Relaxed structures from a DFT study of interstitial Cr at the 90° Shockley partial in Si (Fd-3m)

They can include metastable forms and reference structures, such as a clean host or a free molecule. Learned potentials proposed many of the starting structures, and made any amorphous part.

The host after the guest has left (Si576), relaxed in r2SCAN:
576
Lattice="18.8433 -18.9121 -0.0004 21.0148 18.9121 -0.0003 0 0 15.3992" pbc="T T T"
Si 16.478 -12.98 0.037
Si 23.091 -12.996 0.047
Si 18.69 -12.197 0.036
Si 25.263 -12.161 0.042
Si 11.94 -9.838 0.026
Si 18.649 -9.838 0
Si 7.476 -6.655 0.048
Si 9.706 -5.785 0.045
Si 30.767 3.402 0.033
Si 30.741 5.812 0.029
Si 32.971 6.678 0.037
Si 26.269 9.036 0.008
Si 21.791 9.844 0.002
Si 28.5 9.859 0.028
Si 15.165 12.179 0.021
Si 21.755 12.205 0.033
Si 17.345 12.997 0.025
Si 23.97 12.992 0.044
Si 21.016 -16.156 0.094
Si 16.588 -15.339 0.069
Si 9.694 -3.37 0.069
Si 31.806 -2.91 0.068
Si 5.066 -2.752 0.103
Si 38.007 -0.392 0.132
Si 35.399 2.772 0.067
Si 8.655 2.896 0.131
Si 4.349 3.564 0.1
Si 17.248 15.346 0.068
Si 23.871 15.352 0.083
Si 19.426 16.155 0.077
Si 2.484 0.398 0.179
Si 35.782 0.421 0.15
Si 4.741 -0.396 0.255
Si 31.443 -0.622 0.416
Si 9.092 0.618 0.536
Si 29.234 -0.6 1.368
Si 11.36 0.63 1.432
Si 15.745 -0.391 1.7
Si 26.424 -3.566 1.844
Si 13.147 -3.469 1.829
Si 19.899 -3.54 1.845
Si 28.643 -2.849 1.774
Si 15.446 -2.736 1.829
Si 22.139 -2.747 1.848
Si 18.008 0.396 1.772
Si 18.296 2.745 1.828
Si 11.782 2.912 1.79
Si 20.538 3.543 1.848
Si 13.995 3.603 1.81
Si 14.057 5.943 1.846
Si 15.309 -9.823 1.926
Si 21.952 -9.848 1.924
Si 28.524 -9.797 1.87
Si 17.537 -9.048 1.919
Si 24.149 -9.04 1.916
Si 30.725 -6.756 1.863
Si 17.562 -6.685 1.882
Si 24.165 -6.695 1.883
Si 19.793 -5.901 1.879
Si 26.371 -5.911 1.861
Si 13.088 -5.848 1.881
Si 22.544 -0.409 1.861
Si 24.896 0.334 1.914
Si 25.063 2.699 1.896
Si 27.369 3.43 1.863
Si 27.383 5.828 1.901
Si 20.642 5.903 1.877
Si 29.627 6.646 1.949
Si 16.263 6.71 1.87
Si 22.879 6.686 1.892
Si 9.693 6.799 1.865
Si 29.621 9.045 1.95
Si 16.281 9.055 1.904
Si 22.907 9.052 1.921
Si 11.9 9.834 1.868
Si 25.138 9.837 1.93
Si 18.48 9.854 1.916
Si 17.708 -16.143 2.009
Si 19.904 -15.352 2.012
Si 13.129 -12.985 1.963
Si 19.796 -12.996 1.969
Si 15.349 -12.191 1.956
Si 21.993 -12.202 1.966
Si 10.826 -9.015 1.953
Si 10.83 -6.613 1.958
Si 32.912 -5.964 1.953
Si 6.319 -5.889 1.979
Si 32.847 -3.631 2.013
Si 6.245 -3.517 2.017
Si 34.994 -2.763 1.996
Si 8.465 -2.65 2.03
Si 32.036 2.71 1.967
Si 5.446 2.765 2.036
Si 34.241 3.56 1.981
Si 7.575 3.658 2.043
Si 7.515 5.99 1.972
Si 18.44 12.208 1.951
Si 25.109 12.21 1.963
Si 20.64 12.999 1.963
Si 20.535 15.356 2.002
Si 22.733 16.147 2.015
Si 1.417 -0.404 2.1
Si 34.775 -0.398 2.087
Si 39.024 0.408 2.085
Si 5.808 0.417 2.206
Si 32.575 0.386 2.171
Si 8.088 -0.313 2.394
Si 12.377 -0.302 3.425
Si 29.283 0.39 3.52
Si 14.671 0.41 3.601
Si 29.604 -3.677 3.738
Si 12.024 -2.644 3.746
Si 19.081 -0.401 3.698
Si 21.338 0.399 3.714
Si 28.652 2.691 3.746
Si 15.004 2.754 3.725
Si 10.78 3.759 3.74
Si 25.229 -9.828 3.845
Si 20.843 -9.075 3.846
Si 14.192 -9.024 3.848
Si 27.427 -9.047 3.796
Si 14.207 -6.65 3.811
Si 20.855 -6.724 3.811
Si 27.42 -6.726 3.787
Si 29.628 -5.998 3.777
Si 16.457 -5.893 3.802
Si 23.062 -5.946 3.808
Si 23.119 -3.609 3.782
Si 16.549 -3.532 3.76
Si 25.324 -2.883 3.794
Si 18.808 -2.751 3.764
Si 21.627 2.749 3.767
Si 17.228 3.541 3.754
Si 23.897 3.526 3.778
Si 17.33 5.899 3.79
Si 23.99 5.892 3.81
Si 10.786 6.064 3.778
Si 19.548 6.696 3.804
Si 26.245 6.66 3.808
Si 13.002 6.75 3.775
Si 26.267 9.045 3.848
Si 13 9.072 3.79
Si 19.575 9.055 3.836
Si 15.197 9.846 3.832
Si 21.792 9.843 3.848
Si 21.016 -16.156 3.947
Si 16.569 -15.35 3.928
Si 16.464 -12.991 3.892
Si 23.091 -12.997 3.897
Si 18.677 -12.211 3.889
Si 25.263 -12.162 3.891
Si 18.632 -9.855 3.851
Si 11.959 -9.809 3.877
Si 7.478 -6.657 3.898
Si 9.707 -5.787 3.896
Si 9.696 -3.371 3.918
Si 31.721 -2.781 3.898
Si 35.374 2.766 3.932
Si 30.873 3.515 3.884
Si 30.796 5.886 3.878
Si 33.01 6.722 3.888
Si 28.502 9.857 3.877
Si 15.161 12.182 3.871
Si 21.756 12.205 3.882
Si 17.338 13.006 3.879
Si 23.972 12.991 3.893
Si 17.239 15.36 3.922
Si 23.872 15.352 3.934
Si 19.419 16.161 3.934
Si 5.068 -2.752 3.954
Si 25.736 -0.6 3.982
Si 31.445 -0.418 4.042
Si 37.955 -0.393 4.023
Si 2.487 0.398 4.033
Si 8.655 2.896 3.981
Si 4.349 3.563 3.951
Si 4.743 -0.396 4.107
Si 35.699 0.408 4.063
Si 9.096 0.617 4.385
Si 27.906 -0.623 5.081
Si 11.365 0.63 5.28
Si 28.476 -2.867 5.595
Si 15.744 -0.393 5.551
Si 18.006 0.394 5.621
Si 11.784 2.911 5.638
Si 27.327 3.425 5.638
Si 28.522 -9.797 5.72
Si 30.723 -6.767 5.696
Si 17.549 -6.697 5.736
Si 24.119 -6.748 5.74
Si 26.325 -6.025 5.729
Si 13.085 -5.851 5.732
Si 19.777 -5.914 5.733
Si 26.339 -3.719 5.71
Si 19.867 -3.556 5.703
Si 13.146 -3.471 5.68
Si 22.093 -2.761 5.705
Si 15.446 -2.739 5.679
Si 22.296 -0.404 5.679
Si 24.51 0.378 5.698
Si 18.294 2.743 5.676
Si 24.99 2.706 5.688
Si 20.534 3.543 5.692
Si 13.998 3.601 5.658
Si 27.363 5.824 5.71
Si 14.058 5.941 5.694
Si 20.641 5.903 5.724
Si 16.264 6.708 5.718
Si 22.877 6.688 5.735
Si 9.693 6.799 5.715
Si 11.901 9.825 5.71
Si 13.11 -13.001 5.823
Si 19.787 -13.007 5.821
Si 15.334 -12.204 5.814
Si 21.983 -12.219 5.818
Si 21.932 -9.872 5.777
Si 15.299 -9.835 5.78
Si 17.528 -9.059 5.773
Si 24.126 -9.078 5.771
Si 10.821 -9.021 5.805
Si 10.828 -6.618 5.81
Si 6.32 -5.89 5.828
Si 32.891 -5.932 5.778
Si 32.814 -3.585 5.814
Si 34.966 -2.749 5.846
Si 7.515 5.989 5.823
Si 29.614 6.63 5.795
Si 29.616 9.035 5.804
Si 16.281 9.054 5.75
Si 22.906 9.053 5.768
Si 25.138 9.837 5.776
Si 18.48 9.854 5.763
Si 18.439 12.209 5.798
Si 25.11 12.209 5.812
Si 20.639 12.998 5.811
Si 17.702 -16.148 5.862
Si 19.899 -15.359 5.864
Si 6.247 -3.517 5.866
Si 8.467 -2.65 5.879
Si 39.024 0.405 5.94
Si 31.987 2.706 5.856
Si 5.448 2.764 5.887
Si 34.209 3.541 5.854
Si 7.576 3.658 5.894
Si 20.533 15.354 5.851
Si 22.732 16.145 5.865
Si 1.417 -0.406 5.951
Si 34.552 -0.408 5.975
Si 32.237 0.345 6.097
Si 5.812 0.417 6.056
Si 8.092 -0.313 6.244
Si 12.379 -0.303 7.276
Si 27.761 0.327 7.275
Si 29.586 -3.687 7.531
Si 14.672 0.409 7.454
Si 27.419 -6.758 7.649
Si 29.614 -6.008 7.591
Si 23.153 -3.561 7.634
Si 16.535 -3.543 7.616
Si 18.79 -2.758 7.625
Si 25.363 -2.778 7.611
Si 12.025 -2.644 7.597
Si 19.037 -0.403 7.577
Si 25.548 -0.415 7.609
Si 21.273 0.405 7.609
Si 28.363 2.635 7.596
Si 15.005 2.753 7.576
Si 21.614 2.751 7.618
Si 17.229 3.54 7.604
Si 23.888 3.531 7.617
Si 10.784 3.759 7.59
Si 17.331 5.897 7.638
Si 10.788 6.064 7.627
Si 13.005 6.749 7.623
Si 26.244 6.651 7.646
Si 13 9.072 7.635
Si 16.464 -12.993 7.744
Si 23.089 -13.002 7.749
Si 18.677 -12.21 7.74
Si 25.262 -12.169 7.744
Si 11.93 -9.852 7.729
Si 18.635 -9.851 7.703
Si 25.226 -9.838 7.699
Si 14.168 -9.051 7.7
Si 20.847 -9.064 7.697
Si 27.427 -9.072 7.658
Si 7.477 -6.658 7.748
Si 14.192 -6.67 7.663
Si 20.863 -6.708 7.664
Si 16.443 -5.906 7.656
Si 23.073 -5.914 7.66
Si 9.706 -5.787 7.747
Si 30.716 3.369 7.744
Si 30.715 5.789 7.736
Si 23.984 5.895 7.655
Si 19.548 6.695 7.652
Si 32.95 6.66 7.741
Si 26.265 9.039 7.691
Si 19.575 9.054 7.683
Si 21.792 9.842 7.696
Si 15.194 9.856 7.67
Si 28.499 9.855 7.727
Si 15.151 12.198 7.699
Si 21.756 12.203 7.73
Si 17.334 13.007 7.723
Si 23.972 12.99 7.741
Si 21.016 -16.16 7.796
Si 16.566 -15.352 7.78
Si 9.696 -3.372 7.769
Si 31.732 -2.858 7.765
Si 5.069 -2.753 7.803
Si 37.92 -0.399 7.849
Si 35.37 2.761 7.786
Si 8.659 2.896 7.831
Si 4.348 3.559 7.801
Si 17.228 15.36 7.763
Si 23.873 15.351 7.782
Si 19.41 16.158 7.778
Si 2.489 0.396 7.881
Si 35.647 0.396 7.882
Si 4.746 -0.397 7.956
Si 31.251 -0.581 8.114
Si 9.101 0.617 8.235
Si 28.979 -0.62 9.018
Si 11.37 0.63 9.133
Si 15.731 -0.393 9.415
Si 30.718 -6.759 9.529
Si 26.406 -3.601 9.529
Si 13.143 -3.473 9.532
Si 28.614 -2.894 9.469
Si 15.44 -2.74 9.536
Si 22.337 -0.397 9.533
Si 17.985 0.398 9.496
Si 24.568 0.405 9.543
Si 18.291 2.745 9.531
Si 11.787 2.912 9.49
Si 20.531 3.546 9.548
Si 27.264 3.48 9.532
Si 14.001 3.601 9.511
Si 14.06 5.942 9.545
Si 21.947 -9.854 9.626
Si 15.294 -9.842 9.629
Si 28.526 -9.809 9.576
Si 17.524 -9.06 9.622
Si 24.142 -9.05 9.618
Si 17.549 -6.698 9.586
Si 24.154 -6.708 9.584
Si 32.903 -5.967 9.635
Si 13.082 -5.855 9.584
Si 19.778 -5.911 9.585
Si 26.358 -5.938 9.561
Si 19.875 -3.552 9.555
Si 22.104 -2.75 9.557
Si 24.96 2.743 9.557
Si 20.639 5.905 9.577
Si 27.339 5.858 9.582
Si 16.266 6.709 9.565
Si 22.876 6.688 9.586
Si 9.696 6.79 9.568
Si 16.281 9.056 9.591
Si 22.905 9.052 9.618
Si 11.899 9.83 9.552
Si 25.138 9.833 9.623
Si 18.481 9.851 9.612
Si 18.438 12.207 9.643
Si 17.705 -16.147 9.709
Si 19.902 -15.355 9.712
Si 13.097 -13.017 9.669
Si 19.793 -13 9.67
Si 15.323 -12.212 9.661
Si 21.99 -12.207 9.667
Si 10.815 -9.026 9.655
Si 10.826 -6.622 9.66
Si 6.32 -5.891 9.677
Si 32.831 -3.635 9.678
Si 6.247 -3.519 9.715
Si 34.97 -2.758 9.695
Si 8.467 -2.651 9.729
Si 31.96 2.662 9.694
Si 5.449 2.763 9.735
Si 34.185 3.524 9.694
Si 7.577 3.656 9.743
Si 7.517 5.986 9.674
Si 29.598 6.626 9.651
Si 29.612 9.031 9.654
Si 25.111 12.206 9.659
Si 20.639 12.995 9.659
Si 20.532 15.352 9.696
Si 22.731 16.143 9.711
Si 1.407 -0.409 9.789
Si 34.594 -0.412 9.84
Si 39.008 0.402 9.768
Si 5.818 0.417 9.902
Si 32.301 0.315 9.984
Si 8.095 -0.313 10.091
Si 12.378 -0.303 11.134
Si 28.031 0.314 11.079
Si 14.671 0.411 11.318
Si 29.641 -3.738 11.413
Si 12.023 -2.644 11.448
Si 19.063 -0.401 11.432
Si 25.744 -0.405 11.372
Si 28.404 2.649 11.433
Si 15.007 2.755 11.431
Si 10.783 3.756 11.441
Si 25.23 -9.83 11.546
Si 20.855 -9.054 11.545
Si 27.425 -9.053 11.499
Si 14.171 -9.048 11.549
Si 14.195 -6.668 11.513
Si 20.88 -6.696 11.511
Si 27.422 -6.734 11.484
Si 29.637 -6.043 11.459
Si 16.447 -5.903 11.506
Si 23.094 -5.895 11.504
Si 16.542 -3.54 11.467
Si 23.191 -3.539 11.474
Si 18.8 -2.753 11.477
Si 25.413 -2.75 11.452
Si 21.31 0.407 11.465
Si 21.611 2.756 11.478
Si 17.233 3.542 11.462
Si 23.874 3.545 11.49
Si 17.332 5.901 11.491
Si 23.977 5.906 11.516
Si 10.788 6.06 11.481
Si 19.552 6.692 11.509
Si 26.231 6.673 11.514
Si 13.002 6.753 11.471
Si 12.999 9.077 11.482
Si 19.576 9.052 11.535
Si 15.2 9.839 11.522
Si 21.021 -16.157 11.642
Si 16.566 -15.35 11.623
Si 16.465 -12.99 11.589
Si 23.093 -12.997 11.596
Si 18.68 -12.205 11.587
Si 25.264 -12.163 11.591
Si 11.933 -9.848 11.578
Si 18.641 -9.845 11.551
Si 7.476 -6.657 11.598
Si 9.705 -5.787 11.596
Si 9.694 -3.372 11.619
Si 31.774 -2.888 11.631
Si 35.369 2.758 11.626
Si 30.737 3.38 11.59
Si 4.352 3.563 11.648
Si 30.726 5.796 11.583
Si 32.956 6.665 11.589
Si 26.259 9.052 11.55
Si 21.795 9.836 11.551
Si 28.497 9.856 11.578
Si 15.164 12.172 11.553
Si 21.757 12.199 11.581
Si 17.339 13.001 11.572
Si 23.973 12.984 11.591
Si 23.873 15.346 11.629
Si 17.239 15.353 11.611
Si 19.418 16.156 11.625
Si 5.068 -2.754 11.651
Si 37.948 -0.397 11.7
Si 2.494 0.398 11.716
Si 35.688 0.399 11.736
Si 8.656 2.895 11.681
Si 4.747 -0.398 11.797
Si 31.332 -0.607 11.998
Si 9.094 0.617 12.086
Si 29.073 -0.61 12.934
Si 11.359 0.63 12.984
Si 28.649 -2.888 13.319
Si 15.753 -0.392 13.271
Si 24.711 0.396 13.346
Si 11.784 2.91 13.341
Si 28.523 -9.796 13.422
Si 30.732 -6.774 13.399
Si 17.56 -6.69 13.434
Si 24.166 -6.697 13.431
Si 13.084 -5.851 13.432
Si 19.793 -5.901 13.431
Si 26.371 -5.927 13.407
Si 26.436 -3.589 13.376
Si 13.146 -3.47 13.381
Si 19.898 -3.542 13.4
Si 15.444 -2.737 13.385
Si 22.136 -2.739 13.398
Si 22.439 -0.392 13.363
Si 18.022 0.395 13.358
Si 18.301 2.745 13.389
Si 24.995 2.742 13.402
Si 20.544 3.539 13.417
Si 27.293 3.481 13.375
Si 13.996 3.607 13.36
Si 14.056 5.949 13.395
Si 20.644 5.9 13.436
Si 27.353 5.859 13.429
Si 16.264 6.711 13.419
Si 9.692 6.799 13.416
Si 16.281 9.056 13.45
Si 11.903 9.82 13.411
Si 13.107 -13.01 13.516
Si 19.799 -12.994 13.516
Si 15.333 -12.205 13.508
Si 21.995 -12.2 13.514
Si 15.302 -9.835 13.477
Si 21.953 -9.846 13.474
Si 17.532 -9.053 13.47
Si 10.819 -9.021 13.503
Si 24.148 -9.04 13.466
Si 10.828 -6.618 13.509
Si 32.92 -5.989 13.487
Si 6.318 -5.889 13.528
Si 32.87 -3.664 13.533
Si 34.996 -2.763 13.548
Si 31.983 2.666 13.539
Si 34.202 3.532 13.539
Si 7.515 5.989 13.523
Si 29.608 6.634 13.498
Si 22.882 6.679 13.456
Si 22.907 9.047 13.478
Si 29.616 9.037 13.502
Si 25.138 9.832 13.486
Si 18.481 9.851 13.462
Si 18.441 12.205 13.493
Si 25.109 12.206 13.516
Si 20.641 12.994 13.508
Si 20.536 15.35 13.545
Si 17.716 -16.142 13.551
Si 19.909 -15.35 13.557
Si 6.244 -3.517 13.565
Si 8.464 -2.65 13.578
Si 1.434 -0.406 13.631
Si 39.052 0.411 13.605
Si 5.447 2.764 13.585
Si 7.575 3.658 13.593
Si 22.734 16.143 13.559
Si 34.651 -0.411 13.689
Si 32.376 0.324 13.834
Si 5.806 0.416 13.753
Si 8.086 -0.313 13.942
Si 12.373 -0.302 14.977
Si 28.111 0.33 14.97
Si 25.824 -0.406 15.245
Si 14.663 0.413 15.155
Si 27.425 -9.046 15.35
Si 27.424 -6.725 15.338
Si 29.639 -6.032 15.316
Si 29.651 -3.723 15.275
Si 16.551 -3.534 15.312
Si 23.207 -3.532 15.322
Si 18.814 -2.75 15.32
Si 25.433 -2.744 15.299
Si 12.022 -2.644 15.296
Si 19.132 -0.403 15.285
Si 21.422 0.387 15.328
Si 21.65 2.742 15.338
Si 28.442 2.666 15.281
Si 15.002 2.757 15.277
Si 17.226 3.545 15.308
Si 10.781 3.76 15.289
Si 17.329 5.902 15.341
Si 10.786 6.065 15.328
Si 13.001 6.754 15.326
Si 12.999 9.077 15.343
Si 25.231 -9.828 15.395
Si 14.178 -9.04 15.397
Si 20.862 -9.048 15.394
Si 14.201 -6.661 15.36
Si 20.888 -6.69 15.359
Si 16.454 -5.897 15.352
Si 23.103 -5.888 15.352
Si 23.927 3.502 15.364
Si 24 5.876 15.378
Si 26.254 6.647 15.379
Si 19.546 6.698 15.357
Si 19.574 9.057 15.386
Si 15.199 9.845 15.381
